Relaxed point defects in Mg2Cu3In3Si4S16 (P-4)

Each is one defect in a periodic cell, named by the atoms that it adds and removes. Nearby atoms may have rearranged, and its site needn't be the most stable one. Unless it was free, the lattice is the bulk crystal's, which may come from another functional.

Mg in place of one S atom (Cu12In12Mg9S63Si16, charge -2), loosely relaxed in r2SCAN:
112
Lattice="11.3162 0 0 0 11.3162 0 0 0 19.4008" pbc="T T T"
Mg 8.501 2.747 0.107
Mg 0.023 5.584 0.135
Mg 8.401 8.546 0.443
S 6.704 6.895 1.143
S 4.112 3.953 1.218
S 4.293 9.712 1.211
S 10.347 9.934 1.176
S 6.767 1.54 1.354
S 10.26 3.808 1.374
S 1.38 7.241 1.383
Si 5.652 8.361 2.242
Mg 2.094 0.762 2.263
Si 5.4 2.777 2.428
Si 0.134 8.635 2.394
Si 0.105 2.557 2.769
S 7.281 9.544 2.802
S 10.058 7.468 3.506
S 4.075 1.569 3.579
S 6.794 3.941 3.595
S 4.289 7.39 3.582
S 1.405 9.915 3.626
S 1.333 4.098 3.708
S 9.756 1.698 3.875
Cu 8.349 8.609 4.608
In 6.162 0.007 4.884
In 5.604 5.718 4.857
In 0.006 5.777 4.861
Cu 2.863 8.628 4.925
Cu 2.793 2.887 4.985
In 11.182 0.104 5.082
Cu 8.247 2.865 5.115
S 9.602 4.495 6.141
S 7.229 7.209 6.052
S 9.453 10.021 6.139
S 1.629 7.122 6.205
S 1.611 1.378 6.302
S 4.046 4.349 6.257
S 4.076 9.98 6.276
S 7.306 1.773 6.907
Si 8.457 5.906 7.232
Si 2.808 5.725 7.306
Si 2.848 11.268 7.323
Si 8.5 0.115 7.449
S 9.882 7.058 8.338
S 1.429 4.514 8.398
S 7.104 4.781 8.4
S 4.18 6.939 8.404
S 1.433 10.079 8.429
S 10.056 1.108 8.498
S 4.157 1.212 8.464
S 7.115 10.159 8.488
In 8.382 2.809 9.294
In 2.801 2.866 9.693
Cu 11.212 5.707 9.669
In 2.809 8.512 9.736
In 8.481 8.548 9.749
Cu 5.624 0.032 9.78
Cu 5.578 5.773 9.766
Cu 0.101 11.243 9.843
S 10.021 4.135 10.864
S 6.915 1.54 10.953
S 4.433 4.241 11.027
S 1.178 7.099 11.016
S 1.259 1.467 11.082
S 6.89 7.136 11.06
S 4.429 9.865 11.084
S 10.089 9.876 11.114
Si 11.246 2.843 12.022
Si 5.706 2.876 12.065
Si 5.67 8.495 12.141
Si 11.294 8.456 12.129
S 1.3 4.061 13.135
S 4.35 1.642 13.164
S 9.912 1.637 13.184
S 7.061 4.059 13.225
S 4.318 7.229 13.202
S 9.899 7.241 13.195
S 1.355 9.659 13.213
S 7.068 9.69 13.214
Cu 2.797 2.833 14.403
In 5.728 0.041 14.481
In 11.254 5.62 14.492
Cu 2.811 8.406 14.475
In 11.279 11.314 14.468
Cu 8.512 2.848 14.56
In 5.693 5.649 14.56
Cu 8.48 8.45 14.573
S 1.652 1.33 15.718
S 4.123 9.88 15.665
S 4.001 4.258 15.755
S 1.548 6.989 15.779
S 9.748 9.901 15.833
S 7.347 1.314 15.855
S 9.718 4.301 15.903
S 7.281 7.005 15.921
Si 2.904 11.237 16.742
Si 2.762 5.606 16.851
Si 8.553 11.253 16.978
Si 8.493 5.64 17.054
S 1.556 9.95 17.739
S 4.225 1.225 17.763
S 4.097 6.884 17.875
S 7.218 4.227 18.007
S 1.51 4.352 18.007
S 9.811 1.26 18.05
S 7.291 9.966 18.096
S 9.687 6.892 18.28
Mg 0.419 0.227 19.216
Mg 2.645 2.464 19.196
Mg 5.452 5.379 19.198
Mg 2.789 8.446 19.199
Mg 5.637 11.266 19.3

Mg in place of one S atom (Cu12In12Mg9S63Si16, charge -4), loosely relaxed in r2SCAN:
112
Lattice="11.3162 0 0 0 11.3162 0 0 0 19.4008" pbc="T T T"
Mg 2.767 8.505 0.002
Mg 5.475 5.805 0.074
Mg 8.466 8.484 0.132
Mg 0.024 11.24 0.183
S 7.105 1.573 1.014
S 4.395 4.077 1.321
S 10.075 4.063 1.252
S 1.257 7.182 1.349
S 4.391 9.746 1.32
S 1.336 1.554 1.352
S 6.913 7.16 1.421
S 10.037 9.708 1.494
Si 5.882 2.801 2.211
Si 11.298 2.793 2.461
Si 5.614 8.441 2.496
Si 0.047 8.439 2.601
S 4.467 1.525 3.213
S 7.149 4.05 3.308
S 10.003 1.559 3.529
S 1.398 4.06 3.508
S 7.043 9.667 3.495
S 4.285 7.273 3.619
S 10.006 7.163 3.67
S 1.345 9.649 3.674
Cu 3.305 3.027 4.444
Cu 8.476 2.801 4.705
In 5.177 5.055 4.726
In 5.658 11.285 4.722
Cu 8.304 8.265 4.851
Cu 2.771 8.398 4.928
In 0.102 5.59 5.011
In 0.181 0.168 5.445
S 7.026 6.734 5.973
S 7.113 1.433 6.104
S 9.652 4.203 6.17
S 9.355 9.853 6.15
S 4.046 10.137 6.185
S 2.462 2.117 6.335
S 1.842 6.788 6.305
Mg 4.596 3.313 7.112
Si 8.326 5.584 7.113
Si 8.282 11.266 7.205
Si 3.059 0.359 7.312
Si 3.077 5.46 7.601
S 9.715 1.222 8.189
S 1.528 10.384 8.154
S 6.976 4.363 8.333
S 9.655 6.786 8.308
S 6.923 10.174 8.444
S 4.24 7.033 8.536
S 1.479 4.536 8.747
S 4.286 1.376 8.816
Cu 11.188 0.005 9.426
In 8.419 8.535 9.582
In 2.774 8.714 9.618
In 8.477 2.793 9.65
Cu 11.129 5.725 9.714
Cu 5.741 5.787 9.709
Cu 5.764 0.08 9.952
In 2.692 3.014 10.302
S 10.018 9.96 10.841
S 0.992 1.256 10.92
S 1.104 7.297 10.855
S 10.033 4.154 11.024
S 4.779 4.224 11.085
S 6.914 7.186 11.063
S 4.421 9.94 11.142
S 7.104 1.423 11.223
Si 0.009 2.755 12.049
Si 11.191 8.583 12.015
Si 5.638 8.519 12.134
Si 5.88 2.845 12.235
S 1.698 3.901 12.654
S 9.882 7.364 13.045
S 1.311 9.742 13.135
S 4.275 7.29 13.216
S 4.427 1.666 13.265
S 7.022 9.692 13.259
S 10.006 1.765 13.407
S 7.181 4.055 13.407
Cu 2.792 2.865 14.406
In 11.171 5.283 14.394
In 5.654 5.676 14.53
Cu 2.722 8.466 14.482
Cu 8.53 8.462 14.479
In 11.314 11.303 14.522
In 5.67 11.281 14.573
Cu 8.528 2.882 14.831
S 1.622 1.413 15.783
S 3.964 4.359 15.764
S 7.343 6.974 15.787
S 1.504 7.061 15.788
S 9.745 9.852 15.811
S 3.963 9.956 15.786
S 7.3 1.262 15.931
S 9.595 4.023 16.509
Si 2.761 5.781 16.847
Si 2.807 0.036 16.907
Si 8.526 11.163 16.957
Si 8.36 5.602 17.086
S 4.133 1.283 17.989
S 1.58 4.447 18.017
S 4.074 7.047 17.965
S 7.186 9.895 18.008
S 1.521 10.088 18.03
S 9.837 1.054 18.073
S 6.891 4.486 18.114
S 9.653 6.947 18.124
Mg 8.616 2.977 18.963
Mg 2.828 2.85 19.347
Mg 5.684 11.278 19.341
Mg 11.297 5.673 19.363

Mg in place of one S atom (Cu12In12Mg9S63Si16, charge +1, atomic moments summing to 0.6 μB), relaxed in r2SCAN:
112
Lattice="11.3162 0 0 0 11.3162 0 0 0 19.4008" pbc="T T T"
Mg 5.665 0.022 0.001
Mg 8.49 2.841 0
Mg 2.868 2.85 0.026
Mg 5.68 5.682 0.012
S 1.3 1.543 1.382
S 6.96 1.546 1.403
S 4.421 4.137 1.416
S 10.054 4.134 1.372
S 1.292 7.217 1.363
S 6.967 7.227 1.388
S 4.397 9.791 1.398
S 10.038 9.801 1.365
Si 0.003 8.505 2.444
Si 0.022 2.846 2.458
Si 5.699 2.843 2.512
Si 5.679 8.501 2.494
S 9.946 7.273 3.538
S 4.315 1.632 3.608
S 9.964 1.646 3.582
S 1.397 4.046 3.571
S 7.065 4.058 3.631
S 4.319 7.271 3.596
S 1.38 9.703 3.567
S 7.036 9.726 3.61
In 0.077 5.732 4.813
In 0.001 11.314 4.834
In 5.67 0.023 4.923
Cu 2.846 2.858 4.916
Cu 8.557 2.86 4.927
In 5.636 5.641 4.936
Cu 2.821 8.467 4.872
Cu 8.524 8.513 4.864
S 7.335 1.39 6.226
S 1.617 7.033 6.212
S 7.373 6.974 6.165
S 9.755 9.936 6.207
S 3.98 9.989 6.163
S 1.551 1.44 6.263
S 4.047 4.267 6.254
S 9.873 4.267 6.325
Si 8.506 11.28 7.267
Si 2.857 0.028 7.354
Si 2.708 5.545 7.379
Si 8.536 5.676 7.362
Mg 0.19 3.013 7.987
S 4.237 1.221 8.381
S 7.132 4.488 8.422
S 4.144 6.836 8.385
S 9.871 6.986 8.386
S 1.454 10.113 8.385
S 7.122 10.106 8.375
S 9.819 1.15 8.533
In 2.707 3.023 9.454
Cu 5.616 5.706 9.716
In 2.847 8.488 9.69
Cu 5.628 11.291 9.698
Cu 0.121 0.027 9.803
In 8.333 2.816 9.79
In 8.462 8.549 9.778
Cu 10.993 6.016 10.019
S 10.512 3.903 10.44
S 4.419 4.186 10.953
S 6.863 7.129 11.026
S 4.422 9.87 11.03
S 1.451 1.32 11.126
S 6.824 1.405 11.072
S 1.268 7.126 11.098
S 10.133 9.871 11.058
Si 0.177 2.715 12.037
Si 5.59 2.839 12.094
Si 5.643 8.502 12.123
Si 0.014 8.497 12.165
S 9.962 1.696 13.109
S 1.389 4.076 13.137
S 7.02 4.054 13.134
S 4.264 1.633 13.23
S 9.937 7.246 13.186
S 4.276 7.278 13.201
S 7.024 9.711 13.2
S 1.375 9.703 13.254
In 5.662 0.025 14.518
In 11.303 0.057 14.482
Cu 2.798 2.869 14.517
Cu 8.489 2.871 14.466
In 0.012 5.644 14.517
In 5.666 5.664 14.494
Cu 2.851 8.491 14.55
Cu 8.493 8.488 14.505
S 1.592 1.4 15.83
S 7.288 1.405 15.794
S 4.063 4.294 15.816
S 9.71 4.287 15.82
S 1.614 7.022 15.832
S 7.271 7.031 15.813
S 4.059 9.972 15.837
S 9.706 9.985 15.789
Si 2.825 0.025 16.914
Si 8.491 0.03 16.898
Si 2.851 5.662 16.92
Si 8.49 5.665 16.91
S 4.119 1.301 18.02
S 9.777 1.304 18.011
S 1.574 4.38 18.034
S 7.206 4.391 18.024
S 4.135 6.948 18.021
S 9.78 6.954 18.001
S 1.548 10.048 18.015
S 7.199 10.067 17.999
Mg 0.009 0.023 19.375
Mg 0.012 5.674 19.371
Mg 2.857 8.512 19.391
Mg 8.489 8.513 19.369

Mg in place of one S atom (Cu12In12Mg9S63Si16, charge -1, atomic moments summing to 0.3 μB), relaxed in r2SCAN:
112
Lattice="11.3162 0 0 0 11.3162 0 0 0 19.4008" pbc="T T T"
Mg 8.464 2.784 0.053
Mg 11.314 5.641 0.106
Mg 8.382 8.535 0.422
S 6.696 6.91 1.157
S 4.282 9.731 1.238
S 10.3 9.918 1.248
S 6.797 1.55 1.342
S 10.22 3.852 1.329
S 4.154 4.007 1.286
S 1.378 7.241 1.386
Si 5.652 8.371 2.271
Mg 2.2 0.655 2.379
Si 5.456 2.78 2.441
Si 0.129 8.608 2.421
Si 0.1 2.579 2.624
S 7.281 9.558 2.807
S 10.063 7.429 3.517
S 4.145 1.55 3.589
S 6.838 3.946 3.598
S 1.353 4.044 3.612
S 4.295 7.381 3.595
S 1.404 9.884 3.656
S 9.837 1.656 3.782
Cu 8.355 8.597 4.598
In 0.019 5.715 4.84
Cu 2.793 2.86 4.928
In 5.617 5.705 4.874
Cu 2.862 8.598 4.945
In 6.173 11.242 4.958
In 11.185 0.085 5.13
Cu 8.326 2.843 5.056
S 7.252 7.192 6.045
S 9.629 4.463 6.14
S 9.458 10.007 6.138
S 4.039 4.32 6.229
S 1.618 7.076 6.176
S 1.625 1.375 6.282
S 4.058 9.951 6.297
S 7.35 1.768 6.85
Si 8.473 5.885 7.227
Si 2.806 5.695 7.294
Si 2.845 11.26 7.336
Si 8.51 0.11 7.45
S 9.887 7.045 8.332
S 1.429 4.496 8.396
S 7.108 4.762 8.384
S 4.174 6.915 8.386
S 1.424 10.075 8.432
S 10.065 1.105 8.495
S 4.16 1.211 8.455
S 7.118 10.159 8.479
In 8.398 2.809 9.305
In 2.803 2.857 9.704
Cu 11.22 5.7 9.669
In 2.812 8.499 9.725
In 8.483 8.54 9.743
Cu 5.626 0.03 9.772
Cu 5.589 5.765 9.756
Cu 0.099 11.242 9.85
S 6.912 1.539 10.947
S 10.021 4.14 10.871
S 4.436 4.241 11.024
S 1.18 7.098 11.016
S 1.258 1.462 11.092
S 6.887 7.134 11.058
S 4.425 9.862 11.07
S 10.085 9.875 11.112
Si 11.246 2.845 12.025
Si 5.703 2.874 12.064
Si 5.663 8.495 12.133
Si 11.296 8.46 12.124
S 1.301 4.061 13.14
S 4.338 1.639 13.159
S 9.905 1.644 13.188
S 7.056 4.06 13.224
S 4.305 7.249 13.212
S 9.898 7.248 13.19
S 1.358 9.669 13.21
S 7.059 9.695 13.211
In 11.277 0.004 14.448
Cu 2.795 2.83 14.407
In 5.711 0.034 14.465
In 11.252 5.63 14.478
In 5.683 5.652 14.54
Cu 2.815 8.442 14.493
Cu 8.498 2.848 14.566
Cu 8.483 8.459 14.56
S 1.631 1.349 15.737
S 4.101 9.918 15.725
S 3.993 4.261 15.762
S 1.539 7.01 15.783
S 9.747 9.913 15.83
S 7.315 1.321 15.86
S 9.708 4.318 15.895
S 7.266 7.023 15.899
Si 2.759 5.624 16.836
Si 2.87 11.278 16.782
Si 8.478 5.664 17.025
Si 8.537 11.259 16.955
S 4.161 1.238 17.888
S 4.086 6.892 17.881
S 1.547 10.014 17.853
S 9.79 1.295 18.026
S 7.192 4.253 17.971
S 1.48 4.381 18.004
S 7.29 9.977 18.094
S 9.665 6.923 18.258
Mg 2.718 2.664 19.218
Mg 5.464 5.408 19.194
Mg 2.803 8.443 19.221
Mg 0.232 0.172 19.253
Mg 5.658 11.256 19.329

Mg in place of one Cu atom (Cu11In12Mg9S64Si16, charge +1), loosely relaxed in r2SCAN:
112
Lattice="11.3162 0 0 0 11.3162 0 0 0 19.4008" pbc="T T T"
Mg 8.487 2.827 0.005
Mg -0.001 5.658 0
Mg 2.83 8.489 0.005
S 1.282 1.539 1.376
S 6.932 1.54 1.381
S 4.365 4.129 1.372
S 10.033 4.121 1.382
S 1.283 7.195 1.382
S 6.952 7.189 1.373
S 4.384 9.776 1.381
S 10.034 9.778 1.375
Si 0.001 2.829 2.471
Si 5.646 2.837 2.463
Si -0.001 8.488 2.47
Si 5.671 8.48 2.464
S 4.271 1.618 3.556
S 9.942 1.612 3.567
S 1.373 4.04 3.574
S 7.022 4.052 3.559
S 4.294 7.265 3.558
S 9.945 7.277 3.576
S 1.374 9.705 3.568
S 7.047 9.701 3.555
In 5.658 0.001 4.819
In 0 0.001 4.854
Cu 2.823 2.825 4.884
Cu 8.481 2.837 4.858
In 0.002 5.658 4.863
In 5.658 5.659 4.869
Cu 2.837 8.481 4.858
Cu 8.495 8.495 4.884
S 1.609 1.357 6.221
S 7.242 1.382 6.168
S 4.046 4.283 6.199
S 9.703 4.284 6.185
S 1.613 7.035 6.185
S 7.271 7.035 6.197
S 4.076 9.935 6.169
S 9.707 9.961 6.222
Si 2.876 11.309 7.248
Si 8.442 0.01 7.25
Si 2.827 5.665 7.265
Si 8.49 5.654 7.265
S 9.778 1.303 8.342
S 1.542 10.018 8.344
S 4.22 1.202 8.376
S 1.453 4.449 8.365
S 7.104 4.455 8.37
S 4.214 6.864 8.369
S 9.866 6.869 8.365
S 7.097 10.117 8.377
In 2.901 2.89 9.636
In 8.418 8.429 9.635
Mg 0.001 0.002 9.701
Cu 5.658 0.002 9.713
Cu 0.002 5.66 9.681
Cu 5.659 5.661 9.697
In 8.432 2.899 9.762
In 2.888 8.419 9.762
S 6.874 1.45 11.035
S 4.455 4.217 11.03
S 10.114 4.225 11.024
S 1.206 7.092 11.025
S 6.867 7.1 11.029
S 4.447 9.866 11.036
S 1.304 1.54 11.056
S 10.016 9.777 11.057
Si 5.657 2.828 12.128
Si 0.01 2.878 12.143
Si 11.31 8.44 12.144
Si 5.665 8.488 12.127
S 4.286 1.618 13.214
S 9.964 1.612 13.174
S 7.035 4.045 13.202
S 1.383 4.074 13.23
S 9.938 7.243 13.229
S 4.285 7.273 13.202
S 1.356 9.707 13.175
S 7.032 9.7 13.215
In 0 0 14.543
In 5.661 0.003 14.534
Cu 2.837 2.837 14.535
Cu 8.496 2.822 14.507
In 5.662 5.66 14.529
Cu 2.823 8.496 14.507
Cu 8.483 8.479 14.534
In 0 5.657 14.579
S 1.608 1.375 15.832
S 7.276 1.375 15.825
S 4.056 4.295 15.84
S 9.703 4.267 15.845
S 1.616 7.047 15.844
S 7.265 7.025 15.842
S 4.043 9.945 15.823
S 9.71 9.94 15.833
Si 2.829 0 16.923
Si 8.488 0.001 16.921
Si 8.481 5.645 16.93
Si 2.838 5.671 16.932
S 4.119 1.282 18.016
S 9.774 1.281 18.021
S 1.543 4.385 18.017
S 7.192 4.364 18.023
S 9.774 6.933 18.015
S 4.127 6.951 18.025
S 1.543 10.036 18.022
S 7.198 10.033 18.013
Mg 0 0.001 19.398
Mg 5.659 -0.001 19.396
Mg 2.827 2.83 19.395
Mg 5.661 5.657 19.398
Mg 8.49 8.487 19.394

Mg in place of one Si atom (Cu12In12Mg9S64Si15, charge -1, atomic moments summing to 0.8 μB), relaxed in r2SCAN:
112
Lattice="11.3162 0 0 0 11.3162 0 0 0 19.4008" pbc="T T T"
Mg 5.645 0.001 -0.001
Mg 5.673 5.655 -0.001
Mg 2.82 8.509 0.004
Mg 8.497 8.464 0.005
S 1.283 1.54 1.379
S 6.936 1.541 1.374
S 4.382 4.115 1.374
S 10.035 4.116 1.379
S 1.28 7.201 1.375
S 6.948 7.189 1.392
S 4.37 9.783 1.392
S 10.038 9.771 1.376
Si 0.001 2.828 2.479
Si 5.659 2.828 2.478
Si 0.001 8.486 2.48
Si 5.659 8.486 2.473
S 4.287 7.254 3.548
S 7.031 9.718 3.548
S 4.297 1.61 3.577
S 9.953 1.604 3.571
S 7.022 4.047 3.577
S 1.365 4.052 3.571
S 9.952 7.268 3.575
S 1.366 9.705 3.575
In 5.676 0.003 4.891
Cu 2.824 2.83 4.871
Cu 8.495 2.826 4.871
In 0.002 5.659 4.902
In 5.643 5.654 4.89
Cu 2.826 8.46 4.857
Cu 8.493 8.514 4.857
In 0 11.313 4.901
S 1.63 1.358 6.19
S 7.291 1.369 6.198
S 4.028 4.288 6.196
S 9.688 4.297 6.19
S 1.618 7.029 6.206
S 7.255 7.059 6.152
S 4.064 9.913 6.152
S 9.7 9.945 6.206
Si 8.492 0.002 7.315
Si 2.827 5.656 7.314
Si 8.445 5.674 7.254
Si 2.874 11.298 7.254
S 4.265 1.216 8.278
S 7.056 4.441 8.28
S 9.821 6.926 8.301
S 1.498 10.047 8.301
S 9.844 1.216 8.412
S 1.476 4.442 8.412
S 4.209 6.876 8.388
S 7.11 10.096 8.388
Cu 11.253 5.69 9.643
Cu 0.066 11.284 9.645
Cu 5.639 0.015 9.68
In 2.836 2.733 9.699
In 8.484 2.922 9.7
Cu 5.68 5.641 9.681
In 2.843 8.49 9.715
In 8.476 8.483 9.717
S 1.414 1.248 10.932
S 9.906 4.409 10.931
S 6.865 1.475 10.981
S 4.453 4.181 10.981
S 1.195 7.121 10.985
S 6.874 7.101 11.028
S 4.445 9.872 11.028
S 10.125 9.851 10.985
Mg 0.002 2.829 12.053
Si 5.66 2.828 12.097
Si 0.002 8.486 12.123
Si 5.66 8.486 12.111
S 4.297 1.633 13.232
S 7.021 4.021 13.234
S 4.275 7.275 13.2
S 9.97 7.278 13.241
S 1.35 9.692 13.242
S 7.044 9.697 13.2
S 9.755 1.456 13.254
S 1.566 4.201 13.254
In 5.669 0.003 14.498
In 11.22 0.021 14.492
In 0.098 5.633 14.492
In 5.651 5.653 14.498
Cu 2.817 8.471 14.542
Cu 8.502 8.499 14.54
Cu 8.467 2.751 14.566
Cu 2.85 2.9 14.562
S 1.609 1.363 15.789
S 9.709 4.293 15.792
S 7.263 7.021 15.823
S 4.056 9.952 15.823
S 7.202 1.343 15.928
S 4.115 4.313 15.926
S 1.609 7.062 15.912
S 9.708 9.909 15.911
Si 2.823 0.01 16.894
Si 8.495 5.647 16.894
Si 2.849 5.689 16.952
Si 8.469 11.283 16.953
S 4.103 1.279 18.025
S 9.76 1.268 18.038
S 1.557 4.388 18.038
S 7.214 4.378 18.025
S 9.775 6.922 18.019
S 1.543 10.052 18.019
S 4.133 6.966 18.068
S 7.185 10.006 18.068
Mg -0.001 0.001 19.397
Mg 2.829 2.829 19.398
Mg 8.489 2.828 19.398
Mg 0.002 5.655 19.396

Si in place of one S atom (Cu12In12Mg8S63Si17, charge -2), loosely relaxed in r2SCAN:
112
Lattice="11.3162 0 0 0 11.3162 0 0 0 19.4008" pbc="T T T"
Mg 2.828 2.805 0.024
Mg 5.65 5.646 0.039
Mg 2.831 8.467 0.002
Mg 5.646 11.29 0.023
S 1.272 7.174 1.348
S 10.02 9.756 1.338
S 1.247 1.524 1.361
S 6.944 1.518 1.356
S 4.381 4.081 1.38
S 10.012 4.102 1.352
S 6.944 7.195 1.374
S 4.378 9.732 1.374
Si 11.302 8.467 2.446
Si 5.684 2.81 2.497
Si 11.28 2.813 2.473
Si 5.649 8.449 2.517
S 4.297 1.53 3.503
S 7.055 4.056 3.521
S 9.943 7.242 3.531
S 1.356 9.709 3.494
S 9.93 1.589 3.58
S 1.347 3.982 3.578
S 4.348 7.21 3.612
S 7.012 9.711 3.578
Cu 2.796 8.437 4.794
Cu 8.523 8.503 4.833
Cu 2.84 2.715 4.86
Cu 8.458 2.844 4.873
In 0.026 5.649 4.904
In -0.001 11.28 4.883
In 5.614 11.288 4.94
In 5.664 5.535 5.123
S 1.602 1.297 6.205
S 7.246 1.376 6.214
Si 3.871 4.18 6.226
S 9.706 4.29 6.212
S 7.359 7.063 6.191
S 1.438 7.215 6.187
S 3.978 9.873 6.153
S 9.685 9.952 6.202
Si 8.476 0.012 7.305
Si 8.541 5.712 7.305
Si 2.653 5.797 7.277
Si 2.777 11.214 7.316
S 9.852 1.202 8.405
S 7.166 4.535 8.438
S 9.907 6.892 8.443
S 4.111 7.003 8.394
S 1.364 10.032 8.399
S 7.128 10.064 8.383
S 4.139 0.914 8.545
S 1.418 4.565 8.509
In 3.732 3.366 8.641
In 8.541 2.878 9.701
Cu 5.595 5.764 9.682
In 8.517 8.494 9.729
Cu 0.037 0.045 9.773
Cu 11.267 5.663 9.828
In 2.8 8.544 9.782
Cu 5.755 11.201 9.796
S 1.267 1.567 10.905
S 4.423 4.203 10.948
S 6.888 1.488 10.984
S 6.868 7.14 11.035
S 10.047 4.223 11.125
S 1.212 7.127 11.107
S 4.434 9.889 11.14
S 10.104 9.88 11.058
Si 0.049 2.763 12.024
Si 5.64 2.856 12.036
Si 5.663 8.491 12.151
Si 11.305 8.5 12.151
S 4.279 1.638 13.16
S 9.937 1.636 13.21
S 1.369 4.021 13.195
S 7.015 4.025 13.201
S 4.293 7.262 13.237
S 9.931 7.284 13.246
S 7.042 9.698 13.248
S 1.365 9.703 13.252
In 5.641 0.038 14.469
In 11.303 0.041 14.475
Cu 2.829 2.829 14.498
Cu 8.477 2.822 14.519
In 0.002 5.61 14.468
In 5.657 5.627 14.509
Cu 2.82 8.466 14.549
Cu 8.489 8.489 14.566
S 1.615 1.369 15.832
S 7.25 1.371 15.837
S 4.054 4.263 15.842
S 9.692 4.284 15.833
S 1.597 6.99 15.838
S 7.248 7.017 15.843
S 4.055 9.957 15.816
S 9.72 9.962 15.843
Si 2.829 5.633 16.921
Si 8.478 5.65 16.92
Si 2.825 11.309 16.912
Si 8.475 11.315 16.913
S 4.107 1.258 18.04
S 9.761 1.279 18.019
S 1.548 4.35 18.031
S 7.186 4.38 18.031
S 4.115 6.914 18.029
S 9.766 6.928 18.024
S 1.548 10.018 18.018
S 7.187 10.032 18.014
Mg 8.464 2.817 19.395
Mg 11.306 5.631 19.388
Mg 8.462 8.474 19.387
Mg 11.305 11.298 19.377

Si in place of one S atom (Cu12In12Mg8S63Si17, charge -1, atomic moments summing to 0.4 μB), loosely relaxed in r2SCAN:
112
Lattice="11.3162 0 0 0 11.3162 0 0 0 19.4008" pbc="T T T"
Mg 5.663 -0.001 0
Mg 2.839 2.821 0.01
Mg 8.514 2.843 0.003
Mg 5.669 5.656 0.016
Mg 2.849 8.48 0.001
Mg 0.003 11.305 0.001
S 6.976 1.53 1.328
S 1.287 1.524 1.371
S 4.4 4.094 1.359
S 10.073 4.113 1.373
S 1.306 7.177 1.363
S 6.962 7.203 1.358
S 10.058 9.746 1.369
S 4.4 9.761 1.355
Si 0.016 2.813 2.491
Si 5.713 2.82 2.46
Si 0.022 8.454 2.477
Si 5.674 8.474 2.485
S 4.319 1.517 3.441
S 7.078 4.072 3.478
S 9.951 1.602 3.576
S 1.4 3.989 3.606
S 9.984 7.231 3.572
S 4.344 7.261 3.574
S 1.381 9.683 3.562
S 7.052 9.71 3.558
Cu 2.859 2.655 4.833
Cu 8.465 2.859 4.846
Cu 8.52 8.473 4.839
In 0.056 5.637 4.931
Cu 2.845 8.439 4.86
In 5.651 11.301 4.872
In 11.291 11.26 4.874
In 5.609 5.549 5.017
S 1.566 1.306 6.19
S 7.255 1.387 6.18
Si 4.023 4.023 6.222
S 9.701 4.286 6.209
S 1.614 7.049 6.23
S 7.315 7.046 6.165
S 4.034 9.931 6.194
S 9.672 9.938 6.215
Si 8.462 0.018 7.279
Si 2.843 5.627 7.326
Si 8.492 5.694 7.27
Si 2.799 11.279 7.291
S 4.15 1.182 8.412
S 9.837 1.227 8.379
S 7.111 4.485 8.385
S 4.175 6.925 8.432
S 9.855 6.892 8.406
S 1.429 10.086 8.409
S 7.089 10.123 8.383
S 1.377 4.527 8.489
In 2.785 2.874 9.643
Cu 5.634 -0.001 9.709
Cu 11.293 0.018 9.695
In 8.472 2.859 9.677
Cu 5.636 5.693 9.696
In 2.816 8.498 9.738
In 8.471 8.507 9.682
Cu 11.244 5.701 9.78
S 1.199 1.475 11.006
S 6.863 1.471 11.002
S 4.432 4.207 11
S 6.869 7.138 11.025
S 10.077 9.881 11.023
S 10.043 4.215 11.067
S 1.196 7.13 11.068
S 4.428 9.89 11.063
Si 5.641 2.839 12.088
Si 11.296 2.834 12.096
Si 5.658 8.51 12.115
Si 11.294 8.513 12.117
S 4.275 1.625 13.195
S 9.933 1.617 13.203
S 1.358 4.044 13.193
S 7.018 4.046 13.19
S 4.287 7.292 13.209
S 9.926 7.302 13.221
S 1.357 9.721 13.211
S 7.035 9.719 13.212
In 5.657 0.022 14.504
In 11.313 0.022 14.515
Cu 2.819 2.836 14.51
Cu 8.477 2.839 14.51
In 5.659 5.665 14.498
In 11.314 5.672 14.492
Cu 2.819 8.502 14.52
Cu 8.472 8.508 14.541
S 1.609 1.379 15.836
S 7.267 1.383 15.832
S 4.055 4.288 15.814
S 9.707 4.298 15.811
S 1.611 7.025 15.826
S 7.26 7.03 15.834
S 4.052 9.958 15.82
S 9.714 9.959 15.834
Si 2.832 0.004 16.919
Si 8.489 0.01 16.919
Si 2.836 5.652 16.912
Si 8.492 5.661 16.914
S 4.121 1.281 18.015
S 9.787 1.283 18.016
S 1.554 4.367 18.014
S 7.214 4.381 18.022
S 4.125 6.927 18.013
S 9.786 6.939 18.01
S 1.553 10.032 18.021
S 7.206 10.04 18.012
Mg 0.015 5.654 19.389
Mg 8.493 8.488 19.39
